Relaxed point defects in Al8P2S9 (C2)

Each is one defect in a periodic cell, named by the atoms that it adds and removes. Nearby atoms may have rearranged, and its site needn't be the most stable one. Unless it was free, the lattice is the bulk crystal's, which may come from another functional.

One interstitial P atom (Al24P7S27, charge -1), loosely relaxed in r2SCAN:
58
Lattice="-5.8888 8.0551 0.0362 -5.8888 -8.0551 0.0362 -3.6145 0 13.12" pbc="T T T"
S -5.941 -7.914 0.05
S -5.907 2.858 0.083
P -9.7 -2.262 1.155
S -3.619 0.184 1.189
S -9.534 2.732 1.264
S -8.327 -3.861 1.588
Al -5.268 -1.174 1.656
Al -5.409 4.226 1.728
Al -11.14 1.34 1.785
S -7.17 -0.043 2.532
S -7.312 5.332 2.55
Al -3.141 1.323 2.954
Al -9.075 3.935 3.008
Al -8.995 -1.352 3.106
S -6.929 -5.942 3.153
Al -7.066 -3.746 3.421
P -4.964 -2.674 3.512
P -4.892 2.77 3.606
P -10.723 0.004 3.752
Al -6.663 1.372 4.191
Al -6.699 6.729 4.203
S -2.61 -0.088 4.854
S -8.396 2.689 4.881
S -8.357 -2.636 4.951
Al -10.153 -3.937 5.415
Al -4.378 -1.383 5.356
Al -10.249 1.476 5.5
S -6.023 0.095 6.025
S -6.009 5.464 6.042
S -5.963 -5.203 6.107
S -9.501 -5.269 7.179
S -9.488 0.103 7.203
S -9.515 5.453 7.183
Al -5.312 -4.023 7.823
Al -11.209 -1.275 7.814
Al -5.325 1.387 7.774
S -13.005 0.017 8.343
S -7.129 2.691 8.258
S -7.104 -2.689 8.363
Al -8.83 -4.027 9.015
Al -8.832 1.355 9.018
Al -8.83 6.708 8.981
P -10.604 -2.635 9.594
P -4.712 0.026 9.558
P -10.587 2.728 9.671
Al -6.48 3.962 10.132
Al -6.475 -1.415 10.221
Al -12.357 1.278 10.235
S -8.252 5.317 10.646
S -8.253 -5.415 10.69
S -8.239 -0.019 10.68
Al -4.211 1.437 11.449
Al -10.104 -1.188 11.471
Al -10.106 4.147 11.545
S -5.973 2.689 11.793
S -5.909 -2.583 11.949
S -11.837 0.068 11.945
S -9.363 -2.461 13.063

One interstitial P atom (Al24P7S27, charge -3), loosely relaxed in r2SCAN:
58
Lattice="-5.8888 8.0551 0.0362 -5.8888 -8.0551 0.0362 -3.6145 0 13.12" pbc="T T T"
S -5.966 -7.933 0.098
S -5.918 2.878 0.065
P -9.691 -2.246 1.156
S -3.614 0.195 1.219
S -9.593 2.78 1.275
S -8.297 -3.823 1.579
Al -5.277 -1.151 1.678
Al -5.403 4.231 1.702
Al -11.173 1.352 1.792
S -7.307 5.334 2.543
S -7.157 0.009 2.55
Al -3.145 1.315 3.001
Al -9.083 3.958 3.024
Al -8.988 -1.3 3.093
S -6.948 -5.918 3.167
Al -7.055 -3.715 3.426
P -4.96 -2.635 3.542
P -4.889 2.799 3.573
P -10.732 0.029 3.755
Al -6.687 6.715 4.21
Al -6.601 1.36 4.276
S -8.337 -2.563 4.918
S -2.599 -0.118 4.854
S -8.383 2.69 4.852
Al -10.103 -3.918 5.375
Al -4.437 -1.324 5.425
Al -10.225 1.491 5.51
S -5.989 5.457 6.036
S -5.931 -5.185 6.085
S -5.946 0.208 6.111
S -9.296 -5.318 6.91
S -9.503 0.081 7.17
S -9.56 5.44 7.188
Al -11.237 -1.246 7.822
Al -5.39 -4.009 7.859
S -7.264 2.69 8.147
Al -5.137 1.793 8.152
S -7.237 -2.842 8.432
S -13.05 0.008 8.36
Al -9.261 -4.338 9.017
Al -8.853 1.344 8.986
Al -8.844 6.64 9.031
P -10.602 -2.52 9.597
P -4.734 -0.053 9.565
P -10.617 2.688 9.661
Al -6.159 3.716 9.931
Al -6.511 -1.506 10.143
Al -12.39 1.275 10.255
S -8.164 5.183 10.566
S -8.279 -5.474 10.737
S -8.21 -0.008 10.658
Al -4.255 1.371 11.428
Al -10.09 -1.124 11.453
Al -10.04 4.162 11.474
S -5.988 2.662 11.826
S -5.869 -2.597 11.916
S -11.834 0.094 11.983
S -9.349 -2.401 13.059

One interstitial P atom (Al24P7S27, charge +2, atomic moments summing to 0.5 μB), loosely relaxed in r2SCAN:
58
Lattice="-5.8888 8.0551 0.0362 -5.8888 -8.0551 0.0362 -3.6145 0 13.12" pbc="T T T"
S -5.879 2.725 0.117
S -5.956 -2.644 0.179
S -6.014 -7.359 0.339
Al -6.292 -4.941 0.66
P -9.879 0.783 1.038
S -9.819 2.942 1.165
S -9.551 -2.609 1.347
S -3.609 -0.034 1.263
Al -5.329 4.069 1.761
Al -5.294 -1.286 1.882
S -7.182 -0.149 2.594
S -7.205 5.234 2.564
S -7.287 -5.359 2.671
Al -3.115 1.184 2.996
Al -9.033 -1.47 3.145
Al -8.961 3.894 3.09
P -4.841 2.645 3.647
P -4.829 -2.737 3.703
P -10.77 -0.019 3.676
Al -6.59 1.252 4.249
Al -6.574 6.63 4.255
Al -6.643 -4.046 4.354
S -2.421 -0.056 4.875
S -8.362 2.553 4.873
S -8.348 -2.711 5.03
Al -10.128 -4.055 5.464
Al -4.192 -1.334 5.451
Al -10.173 1.244 5.456
S -5.963 -5.374 6.111
S -5.962 -0.006 6.098
S -5.993 5.309 6.106
S -9.424 -5.408 7.189
S -9.416 5.354 7.21
S -9.423 0.008 7.265
Al -5.25 -4.073 7.831
Al -11.144 -1.398 7.821
Al -5.262 1.304 7.819
S -7.047 -2.776 8.378
S -12.95 -0.116 8.351
S -7.04 2.554 8.507
Al -8.745 -4.163 8.988
Al -8.73 6.558 9.041
Al -8.793 1.206 9.125
P -10.522 -2.795 9.6
P -4.665 -0.139 9.553
P -10.529 2.65 9.668
Al -12.236 1.133 10.186
Al -6.429 -1.558 10.278
Al -6.421 3.93 10.283
S -8.128 -5.541 10.678
S -8.174 -0.172 10.818
S -8.199 5.236 10.792
Al -4.069 1.298 11.273
Al -10.043 -1.398 11.443
Al -10.093 4.031 11.597
S -11.734 -0.101 11.895
S -5.845 -2.643 12.048
S -5.68 2.696 12.033

One interstitial Al atom (Al25P6S27, charge +3), loosely relaxed in r2SCAN:
58
Lattice="-5.8888 8.0551 0.0362 -5.8888 -8.0551 0.0362 -3.6145 0 13.12" pbc="T T T"
S -5.883 -7.969 0.084
S -5.917 2.774 0.108
Al -1.757 -1.229 0.575
S -9.384 -2.588 1.221
S -3.511 0.036 1.239
S -9.422 2.693 1.215
Al -5.33 -1.36 1.703
Al -5.078 4.056 1.65
Al -11.1 1.45 1.854
S -7.079 5.365 2.424
S -7.087 -5.415 2.482
S -7.082 -0.057 2.455
Al -8.839 -1.456 2.99
Al -2.92 1.291 3.043
Al -8.921 3.865 2.962
P -4.72 -2.685 3.592
P -4.726 2.692 3.594
P -10.594 0.004 3.665
Al -6.514 -4.051 4.205
Al -6.519 1.298 4.165
Al -6.488 6.715 4.244
S -8.227 -2.707 4.888
S -2.344 -0.03 4.856
S -8.218 2.678 4.851
Al -10.016 -4.008 5.444
Al -4.162 -1.323 5.407
Al -10.021 1.389 5.463
S -5.888 -5.309 6.031
S -5.899 0.052 6.006
S -5.899 5.396 6.013
S -9.42 -5.334 7.211
S -9.424 0.059 7.222
S -9.421 5.409 7.197
Al -5.271 -4.002 7.816
Al -11.165 -1.332 7.842
Al -5.291 1.367 7.79
S -7.085 2.654 8.342
S -7.085 -2.74 8.401
S -12.971 -0.043 8.367
Al -8.778 6.652 9.034
Al -8.819 -4.09 9.07
Al -8.8 1.321 9.059
P -10.591 -2.698 9.634
P -4.692 -0.024 9.578
P -10.602 2.69 9.65
Al -6.524 -1.367 10.179
Al -6.449 3.903 10.238
Al -12.346 1.198 10.272
S -8.228 -5.47 10.762
S -8.258 -0.049 10.765
S -8.213 5.301 10.753
Al -4.246 1.457 11.392
Al -10.135 -1.282 11.527
Al -9.983 4.037 11.516
S -5.897 -2.618 11.989
S -11.828 0.025 12.012
S -5.934 2.695 11.978
S -9.376 -2.606 13.113

S in place of one Al atom (Al23P6S28, charge +3), loosely relaxed in r2SCAN:
57
Lattice="-5.8888 8.0551 0.0362 -5.8888 -8.0551 0.0362 -3.6145 0 13.12" pbc="T T T"
S -5.889 -7.92 0.328
S -6.474 2.843 0.312
S -8.484 2.794 0.98
S -9.478 -2.769 1.167
S -3.573 0.097 1.166
Al -5.214 -1.309 1.616
S -11.207 1.364 1.812
Al -5.317 4.155 1.86
S -7.212 -5.448 2.459
S -7.08 -0.132 2.474
S -7.063 5.517 2.454
Al -8.838 -1.52 2.83
Al -8.667 3.993 2.892
Al -3.097 1.194 2.96
P -4.68 -2.763 3.482
P -10.665 0.051 3.529
P -4.811 2.672 3.641
Al -6.52 -4.04 4.141
Al -6.567 1.23 4.201
Al -6.599 6.756 4.227
S -8.281 -2.709 4.779
S -8.242 2.681 4.802
S -2.422 0.004 4.871
Al -10.058 -4.01 5.445
Al -4.172 -1.401 5.359
Al -10.071 1.487 5.391
S -5.968 -5.306 5.98
S -5.905 -0.016 6.02
S -5.883 5.483 5.974
S -9.498 0.089 7.112
S -9.443 -5.319 7.211
S -9.465 5.368 7.201
Al -5.351 -4.005 7.799
Al -11.204 -1.31 7.841
Al -5.276 1.329 7.797
S -7.142 -2.716 8.344
S -7.096 2.617 8.308
S -13.042 -0.078 8.37
Al -8.84 1.307 8.994
Al -8.845 -4.065 9.07
Al -8.832 6.601 9.065
P -10.65 -2.704 9.622
P -4.694 -0.022 9.627
P -10.668 2.644 9.606
Al -6.538 -1.399 10.206
Al -6.495 3.864 10.216
Al -12.416 1.173 10.251
S -8.332 -0.069 10.689
S -8.247 -5.443 10.78
S -8.307 5.189 10.768
Al -4.243 1.487 11.438
Al -10.285 4.136 11.429
Al -10.172 -1.302 11.519
S -5.926 -2.491 11.979
S -11.901 -0.007 11.994
S -5.982 2.677 11.98
S -9.508 -2.626 13.142

S in place of one Al atom (Al23P6S28, charge +1), relaxed in r2SCAN:
57
Lattice="-5.8888 8.0551 0.0362 -5.8888 -8.0551 0.0362 -3.6145 0 13.12" pbc="T T T"
S -5.946 2.771 0.054
S -11.422 0.232 0.192
S -9.583 -2.589 1.244
S -9.019 2.377 1.231
S -3.598 0.034 1.269
Al -5.273 -1.31 1.673
S -10.86 1.523 1.675
Al -5.324 4.077 1.698
S -7.218 5.299 2.414
S -7.455 -5.339 2.584
S -7.137 -0.151 2.555
Al -8.918 -1.503 2.986
Al -3.17 1.281 2.995
Al -8.911 3.885 2.975
P -4.848 -2.794 3.549
P -10.689 0.038 3.532
P -4.94 2.696 3.628
Al -6.694 6.741 4.046
Al -6.727 -4.079 4.188
Al -6.638 1.259 4.233
S -2.476 -0.041 4.846
S -8.369 -2.653 4.943
S -8.355 2.644 4.885
Al -4.223 -1.404 5.344
Al -10.154 -3.991 5.406
Al -10.185 1.423 5.406
S -5.955 5.535 5.906
S -6.016 -5.303 6.042
S -5.927 0.003 6.047
S -9.496 0.079 7.136
S -9.47 -5.293 7.176
S -9.457 5.4 7.191
Al -5.301 -4.016 7.798
Al -11.208 -1.317 7.788
Al -5.25 1.322 7.81
S -7.065 -2.69 8.344
S -12.998 -0.034 8.339
S -7.053 2.62 8.313
Al -8.796 -4.035 9.002
Al -8.799 1.304 8.996
Al -8.785 6.644 9.032
P -10.599 -2.687 9.576
P -10.577 2.679 9.608
P -4.639 0.002 9.65
Al -6.446 -1.426 10.244
Al -12.33 1.222 10.217
Al -6.432 3.886 10.213
S -8.182 -5.402 10.694
S -8.246 -0.077 10.678
S -8.214 5.248 10.699
Al -10.024 -6.536 11.519
Al -10.09 -1.291 11.494
Al -10.095 4.095 11.508
S -11.816 0.004 11.927
S -5.829 -2.563 11.981
S -5.889 2.712 11.965
S -9.496 -2.609 13.142

S in place of one Al atom (Al23P6S28, charge +2, atomic moments summing to 0.6 μB), loosely relaxed in r2SCAN:
57
Lattice="-5.8888 8.0551 0.0362 -5.8888 -8.0551 0.0362 -3.6145 0 13.12" pbc="T T T"
S -11.666 0.007 0.223
S -6.408 2.894 0.3
S -8.407 2.726 0.998
S -9.508 -2.712 1.195
S -3.6 0.124 1.216
Al -5.218 -1.296 1.651
S -10.956 1.179 1.704
Al -5.324 4.196 1.887
S -7.316 -5.337 2.503
S -7.099 -0.159 2.511
S -7.11 5.524 2.455
Al -8.85 -1.549 2.914
Al -8.704 3.985 2.874
Al -3.085 1.307 2.964
P -4.724 -2.784 3.499
P -10.646 -0.008 3.503
P -4.875 2.694 3.66
Al -6.613 -4.057 4.136
Al -6.606 1.24 4.207
Al -6.632 6.794 4.205
S -8.295 2.673 4.799
S -8.31 -2.673 4.881
S -2.45 0.027 4.875
Al -4.179 -1.393 5.333
Al -10.121 1.464 5.348
Al -10.095 -3.991 5.449
S -5.985 -5.309 5.987
S -5.917 -0.014 6.023
S -5.925 5.503 5.97
S -9.517 0.094 7.104
S -9.463 -5.31 7.213
S -9.475 5.378 7.194
Al -5.344 -4.02 7.782
Al -11.209 -1.312 7.83
Al -5.275 1.318 7.795
S -7.131 -2.725 8.342
S -7.084 2.619 8.309
S -13.037 -0.075 8.381
Al -8.839 1.31 8.972
Al -8.84 -4.071 9.069
Al -8.832 6.601 9.056
P -10.641 -2.701 9.618
P -4.687 -0.022 9.629
P -10.653 2.652 9.607
Al -6.526 -1.403 10.193
Al -6.472 3.853 10.225
Al -12.403 1.185 10.253
S -8.314 -0.063 10.663
S -8.244 -5.45 10.773
S -8.288 5.193 10.758
Al -10.265 4.149 11.428
Al -10.102 -6.616 11.53
Al -10.136 -1.299 11.516
S -5.943 -2.512 11.962
S -11.847 0.01 11.984
S -5.947 2.675 11.984
S -9.476 -2.606 13.144

P in place of one S atom (Al24P7S26, charge -1), relaxed in r2SCAN:
57
Lattice="-5.8888 8.0551 0.0362 -5.8888 -8.0551 0.0362 -3.6145 0 13.12" pbc="T T T"
S -5.887 2.807 0.044
S -3.568 0.038 1.233
S -9.463 -2.641 1.253
S -9.455 2.727 1.287
Al -5.264 -1.277 1.694
Al -11.176 1.43 1.733
Al -5.272 4.109 1.688
S -7.154 -5.428 2.453
S -7.13 -0.085 2.491
S -7.135 5.282 2.512
Al -3.012 1.248 2.938
Al -8.922 -1.449 2.974
Al -8.923 3.917 3.013
P -4.807 -2.699 3.588
P -10.664 -0.001 3.616
P -4.788 2.683 3.585
Al -6.568 -4.127 4.232
Al -6.583 1.309 4.161
Al -6.562 6.691 4.162
S -2.404 -0.041 4.829
S -8.305 -2.705 4.854
S -8.286 2.635 4.881
Al -10.08 -3.999 5.399
Al -4.194 -1.343 5.361
Al -10.158 1.393 5.439
S -5.917 0.057 6.001
S -5.924 5.433 6.009
P -6.075 -5.421 6.061
S -9.482 -5.302 7.191
S -9.424 0.026 7.189
S -9.46 5.433 7.185
Al -5.321 -4.062 7.728
Al -11.168 -1.319 7.82
Al -5.301 1.355 7.784
S -7.088 -2.701 8.342
S -7.1 2.64 8.316
S -12.984 -0.051 8.359
Al -8.798 -4.046 9.016
Al -8.827 1.297 9.022
Al -8.814 6.666 9.017
P -10.589 -2.681 9.613
P -4.699 0.004 9.576
P -10.582 2.7 9.622
Al -6.465 -1.448 10.212
Al -12.341 1.249 10.228
Al -6.468 3.929 10.194
S -8.24 -5.446 10.678
S -8.239 -0.071 10.706
S -8.242 5.291 10.696
Al -10.109 -1.25 11.509
Al -4.214 1.431 11.469
Al -10.11 4.104 11.514
S -5.914 -2.629 11.936
S -11.827 0.043 11.948
S -5.928 2.731 11.907
S -9.483 -7.923 13.147
S -9.495 -2.556 13.147

P in place of one Al atom (Al23P7S27, charge +1, atomic moments summing to 0.6 μB), relaxed in r2SCAN:
57
Lattice="-5.8888 8.0551 0.0362 -5.8888 -8.0551 0.0362 -3.6145 0 13.12" pbc="T T T"
S -5.961 2.76 0.057
S -11.58 0.227 0.232
S -9.531 -2.634 1.232
S -3.559 0.041 1.238
S -9.274 2.489 1.262
Al -5.259 -1.276 1.662
Al -5.306 4.071 1.682
P -11.007 1.46 1.759
S -7.194 5.279 2.437
S -7.324 -5.349 2.52
S -7.129 -0.111 2.516
Al -8.905 -1.484 2.946
Al -3.099 1.263 2.964
Al -8.922 3.903 3.002
P -10.683 0.033 3.532
P -4.819 -2.731 3.563
P -4.865 2.689 3.608
Al -6.648 6.71 4.076
Al -6.658 -4.051 4.18
Al -6.601 1.273 4.207
S -2.428 -0.026 4.835
S -8.335 -2.663 4.899
S -8.318 2.647 4.885
Al -10.118 -3.996 5.404
Al -4.199 -1.362 5.36
Al -10.141 1.399 5.402
S -5.939 5.494 5.93
S -5.979 -5.305 6.012
S -5.916 0.026 6.037
S -9.487 0.063 7.144
S -9.464 -5.299 7.181
S -9.454 5.407 7.187
Al -5.3 -4.017 7.791
Al -11.206 -1.328 7.8
Al -5.261 1.333 7.817
S -7.078 -2.706 8.337
S -12.999 -0.043 8.344
S -7.066 2.629 8.313
Al -8.807 -4.045 9.018
Al -8.804 1.302 9
Al -8.794 6.644 9.038
P -10.607 -2.691 9.593
P -4.655 -0.004 9.644
P -10.587 2.675 9.604
Al -6.462 -1.433 10.236
Al -12.344 1.221 10.225
Al -6.451 3.891 10.219
S -8.205 -5.419 10.707
S -8.259 -0.08 10.681
S -8.233 5.25 10.708
Al -10.055 -6.558 11.524
Al -10.112 -1.281 11.504
Al -10.112 4.085 11.513
S -11.84 0.01 11.941
S -5.867 -2.592 11.963
S -5.915 2.708 11.963
S -9.495 -2.59 13.151

Al in place of one S atom (Al25P6S26, charge +1), loosely relaxed in r2SCAN:
57
Lattice="-5.8888 8.0551 0.0362 -5.8888 -8.0551 0.0362 -3.6145 0 13.12" pbc="T T T"
S -5.91 2.816 0.057
Al -1.186 -0.25 0.177
S -9.554 -2.511 1.219
S -3.427 0.105 1.162
S -9.638 2.438 1.247
Al -5.192 -1.325 1.611
Al -5.243 4.101 1.696
Al -11.338 1.094 1.867
S -7.058 -0.109 2.392
S -7.13 -5.433 2.527
S -7.167 5.179 2.509
Al -8.983 3.735 2.877
Al -8.867 -1.441 2.979
Al -2.958 1.273 3.001
P -4.736 -2.728 3.508
P -4.753 2.683 3.579
P -10.63 -0.101 3.79
Al -6.553 1.282 4.083
Al -6.533 -4.055 4.181
Al -6.567 6.58 4.187
S -2.371 -0.071 4.818
S -8.274 2.602 4.81
S -8.248 -2.714 4.868
Al -4.185 -1.354 5.309
Al -10.05 -4.004 5.413
Al -10.051 1.348 5.481
S -5.931 0.03 5.905
S -5.887 -5.29 6.036
S -5.922 5.37 6.049
S -9.441 5.422 7.138
S -9.429 -5.329 7.165
S -9.418 0.094 7.273
Al -5.339 1.389 7.655
Al -5.264 -3.991 7.819
Al -11.15 -1.314 7.81
S -12.943 -0.003 8.326
S -7.123 2.682 8.266
S -7.065 -2.755 8.474
Al -8.81 6.732 8.932
Al -8.817 -4.129 9.066
Al -8.799 1.365 9.102
P -4.741 0.03 9.391
P -10.552 -2.672 9.581
P -10.603 2.749 9.692
Al -6.469 3.998 10.119
Al -6.441 -1.334 10.233
Al -12.363 1.235 10.265
S -8.23 5.385 10.635
S -8.301 -5.53 10.74
S -8.223 -0.03 10.772
Al -4.432 1.382 11.344
Al -10.102 -1.276 11.488
Al -9.989 4.173 11.548
S -5.997 2.854 11.868
S -11.811 0.017 11.968
S -5.618 -2.275 12.118
S -9.345 -2.6 13.063

Al in place of one S atom (Al25P6S26, charge +3), relaxed in r2SCAN:
57
Lattice="-5.8888 8.0551 0.0362 -5.8888 -8.0551 0.0362 -3.6145 0 13.12" pbc="T T T"
S -5.927 2.779 0.076
Al -1.394 -0.853 0.688
S -9.66 2.476 1.144
S -9.589 -2.472 1.153
S -3.489 0.041 1.229
Al -5.302 -1.355 1.658
Al -5.2 4.088 1.664
Al -11.373 1.178 1.759
S -7.1 -0.082 2.417
S -7.16 5.322 2.417
S -7.177 -5.433 2.464
Al -9.043 3.757 2.811
Al -8.902 -1.432 2.941
Al -2.999 1.291 3.033
P -4.759 -2.728 3.53
P -4.792 2.7 3.584
P -10.679 -0.05 3.683
Al -6.572 1.285 4.124
Al -6.565 -4.064 4.158
Al -6.56 6.634 4.24
S -8.274 -2.702 4.824
S -2.387 -0.047 4.841
S -8.298 2.65 4.751
Al -4.183 -1.355 5.342
Al -10.05 -3.998 5.412
Al -10.087 1.386 5.423
S -5.92 -5.278 6.022
S -5.912 0.042 5.969
S -5.931 5.371 6.041
S -9.393 -5.309 7.177
S -9.422 0.086 7.194
S -9.412 5.417 7.16
Al -5.268 1.379 7.712
Al -5.257 -3.979 7.794
Al -11.147 -1.314 7.805
S -12.947 -0.011 8.328
S -7.055 2.659 8.315
S -7.027 -2.67 8.432
Al -8.778 -4.018 9.003
Al -8.79 1.343 9.033
Al -8.726 6.655 8.981
P -4.642 -0.006 9.52
P -10.563 -2.668 9.606
P -10.571 2.742 9.646
Al -6.477 -1.309 10.248
Al -12.293 1.217 10.226
Al -6.424 3.932 10.192
S -8.152 -5.384 10.725
S -8.174 5.316 10.713
S -8.245 -0.006 10.759
Al -10.115 -6.393 11.126
Al -10.122 -1.253 11.508
Al -9.974 4.107 11.534
S -11.844 0.034 11.972
S -5.885 2.704 11.953
S -5.679 -2.359 12.093
S -9.38 -2.6 13.069

Al in place of one S atom (Al25P6S26, charge +5), relaxed in r2SCAN:
57
Lattice="-5.8888 8.0551 0.0362 -5.8888 -8.0551 0.0362 -3.6145 0 13.12" pbc="T T T"
S -3.616 0.002 1.199
S -9.589 2.697 1.209
S -9.786 -2.41 1.299
Al -5.471 3.983 1.716
Al -5.344 -1.216 1.776
Al -11.137 1.674 2.265
S -7.215 -0.007 2.444
S -7.229 5.307 2.439
S -7.263 -5.42 2.487
Al -8.986 3.936 2.948
Al -3.131 1.165 2.974
Al -8.913 -1.341 3.095
P -4.873 -2.701 3.59
P -4.839 2.683 3.593
P -10.767 -0.041 3.749
Al -6.659 -4.047 4.235
Al -6.646 1.337 4.191
Al -6.714 6.622 4.204
S -8.375 2.685 4.843
S -8.36 -2.682 4.886
S -2.482 -0.043 4.867
Al -10.16 -3.991 5.413
Al -4.277 -1.34 5.404
Al -10.14 1.407 5.499
S -6.025 0.039 6.002
S -6.028 5.394 6.027
S -6.012 -5.307 6.059
S -9.472 -5.319 7.161
S -9.459 0.055 7.199
S -9.525 5.453 7.264
Al -11.228 -1.284 7.746
Al -5.352 1.388 7.699
Al -5.36 -4.009 7.834
S -7.177 2.684 8.222
S -7.115 -2.641 8.327
S -13.032 0.005 8.362
Al -8.803 -4.021 8.937
Al -8.87 1.337 9.009
Al -8.869 6.767 9.028
P -10.606 -2.652 9.537
P -4.78 0.105 9.601
P -10.677 2.654 9.678
Al -6.623 4.051 9.946
Al -6.49 -1.435 10.24
Al -12.439 1.174 10.251
S -8.295 5.359 10.74
S -8.242 -5.332 10.774
S -8.163 0.065 10.756
Al -10.289 -6.154 11.058
Al -9.921 -1.188 11.328
Al -10.219 4.088 11.554
S -6.085 3.069 11.917
S -5.929 -2.546 12.006
S -11.845 -0.217 11.98
Al -11.967 -2.57 12.732
S -9.699 -2.553 13.126
S -9.479 2.744 13.107

Al in place of one S atom (Al25P6S26, charge -1), loosely relaxed in r2SCAN:
57
Lattice="-5.8888 8.0551 0.0362 -5.8888 -8.0551 0.0362 -3.6145 0 13.12" pbc="T T T"
S -5.961 -2.661 0.076
S -3.711 -0.07 1.176
S -9.173 2.678 1.284
Al -5.322 -6.297 1.418
S -9.172 -3.017 1.513
Al -5.321 -1.376 1.767
Al -5.297 4.007 1.773
Al -7.447 -4.926 1.936
S -7.101 5.324 2.49
S -7.183 -0.146 2.562
Al -3.087 1.31 2.768
Al -8.904 3.952 2.998
Al -8.965 -1.442 3.11
P -10.753 0.113 3.479
P -4.755 -2.681 3.681
P -4.905 2.632 3.657
Al -6.714 -3.978 4.144
Al -6.588 6.781 4.131
Al -6.666 1.283 4.224
S -2.396 0.065 4.788
S -8.344 2.651 4.938
S -8.402 -2.558 5.083
Al -10.145 -3.972 5.39
Al -4.124 -1.261 5.361
Al -10.181 1.38 5.353
S -5.984 -5.297 6.019
S -5.938 0.023 6.041
S -5.996 5.477 5.99
S -9.497 -5.3 7.169
S -9.521 0.083 7.17
S -9.436 5.432 7.193
Al -5.278 -4.029 7.755
Al -11.204 -1.339 7.815
Al -5.301 1.344 7.774
S -7.076 -2.731 8.32
S -7.1 2.621 8.347
S -12.988 -0.038 8.375
Al -8.803 -4.072 8.992
Al -8.836 1.281 9.023
Al -8.799 6.653 9.031
P -10.591 -2.708 9.609
P -4.698 -0.019 9.554
P -10.58 2.696 9.62
Al -6.449 -1.471 10.2
Al -6.455 3.891 10.23
Al -12.332 1.234 10.254
S -8.234 -5.453 10.661
S -8.242 -0.126 10.678
S -8.214 5.281 10.715
Al -4.173 1.357 11.445
Al -10.092 -1.314 11.53
Al -10.096 4.116 11.521
S -5.908 -2.632 11.939
S -5.899 2.658 11.942
S -11.762 0.035 11.964
S -15.113 0.112 13.074
S -9.382 2.819 13.121

Al in place of one S atom (Al25P6S26, charge -3), loosely relaxed in r2SCAN:
57
Lattice="-5.8888 8.0551 0.0362 -5.8888 -8.0551 0.0362 -3.6145 0 13.12" pbc="T T T"
S -5.98 -2.67 0.142
S -3.747 -0.013 1.192
S -9.176 2.716 1.28
Al -5.309 -6.326 1.402
S -9.183 -2.968 1.521
Al -5.333 -1.35 1.783
Al -5.298 4.051 1.791
Al -7.397 -4.922 1.904
S -7.082 5.386 2.508
S -7.185 -0.117 2.59
Al -3.078 1.363 2.771
Al -8.886 4.005 2.98
Al -8.966 -1.422 3.138
P -10.757 0.132 3.455
P -4.749 -2.648 3.689
P -4.899 2.676 3.678
Al -6.7 -3.974 4.117
Al -6.655 1.321 4.247
Al -6.531 6.771 4.228
S -2.377 0.083 4.757
S -8.329 2.73 4.895
S -8.381 -2.591 5.065
Al -10.128 1.401 5.309
Al -4.1 -1.229 5.368
Al -10.204 -3.912 5.453
S -5.958 -5.286 5.985
S -5.906 0.05 6.032
S -5.917 5.595 6.098
S -9.321 0.056 6.914
S -9.538 -5.302 7.169
S -9.467 5.414 7.152
Al -5.313 -4.004 7.753
Al -5.366 1.369 7.825
Al -11.04 -0.962 8.166
S -7.129 -2.747 8.341
S -13.15 -0.045 8.251
S -7.207 2.48 8.427
Al -8.829 -4.144 9.046
Al -9.314 0.941 9.048
Al -8.839 6.626 8.999
P -10.618 -2.787 9.623
P -4.735 -0.06 9.553
P -10.588 2.805 9.61
Al -12.042 0.991 10.034
Al -6.483 -1.484 10.226
Al -6.475 3.784 10.168
S -8.143 -5.589 10.584
S -8.254 -0.178 10.739
S -8.185 5.273 10.684
Al -9.992 -6.706 11.428
Al -10.119 -1.382 11.509
Al -10.085 4.158 11.498
S -5.844 2.633 11.937
S -5.915 -2.636 11.97
S -11.762 0.004 11.971
S -15.132 0.085 13.07
S -9.384 2.875 13.133

Al in place of one S atom (Al25P6S26, charge +2, atomic moments summing to 0.3 μB), relaxed in r2SCAN:
57
Lattice="-5.8888 8.0551 0.0362 -5.8888 -8.0551 0.0362 -3.6145 0 13.12" pbc="T T T"
S -5.93 2.809 0.066
Al -1.294 -0.372 0.236
S -9.572 -2.499 1.171
S -3.435 0.1 1.184
S -9.603 2.497 1.197
Al -5.22 -1.34 1.63
Al -5.236 4.102 1.688
Al -11.308 1.223 1.822
S -7.065 -0.105 2.401
S -7.145 -5.415 2.486
S -7.161 5.229 2.479
Al -8.879 -1.444 2.942
Al -8.969 3.769 2.87
Al -2.963 1.285 3.025
P -4.729 -2.718 3.523
P -4.762 2.686 3.581
P -10.658 -0.073 3.702
Al -6.549 1.272 4.106
Al -6.532 -4.047 4.17
Al -6.563 6.594 4.195
S -8.257 -2.709 4.835
S -2.366 -0.062 4.83
S -8.275 2.606 4.792
Al -4.181 -1.347 5.334
Al -10.048 -4.003 5.414
Al -10.071 1.357 5.44
S -5.925 0.03 5.946
S -5.905 -5.292 6.017
S -5.922 5.374 6.039
S -9.417 -5.324 7.176
S -9.436 0.084 7.232
S -9.435 5.412 7.15
Al -5.307 1.38 7.695
Al -5.273 -3.995 7.802
Al -11.159 -1.326 7.817
S -12.952 -0.017 8.341
S -7.095 2.665 8.298
S -7.074 -2.743 8.447
Al -8.787 6.69 8.96
Al -8.817 -4.107 9.062
Al -8.812 1.356 9.064
P -4.708 0.01 9.465
P -10.57 -2.687 9.604
P -10.605 2.746 9.674
Al -6.478 -1.338 10.205
Al -6.456 3.946 10.172
Al -12.341 1.22 10.261
S -8.246 -0.03 10.748
S -8.207 5.351 10.679
S -8.256 -5.498 10.759
Al -4.326 1.438 11.334
Al -10.115 -1.275 11.499
Al -9.986 4.151 11.541
S -5.952 2.773 11.931
S -11.823 0.018 11.982
S -5.654 -2.287 12.097
S -9.346 -2.601 13.068
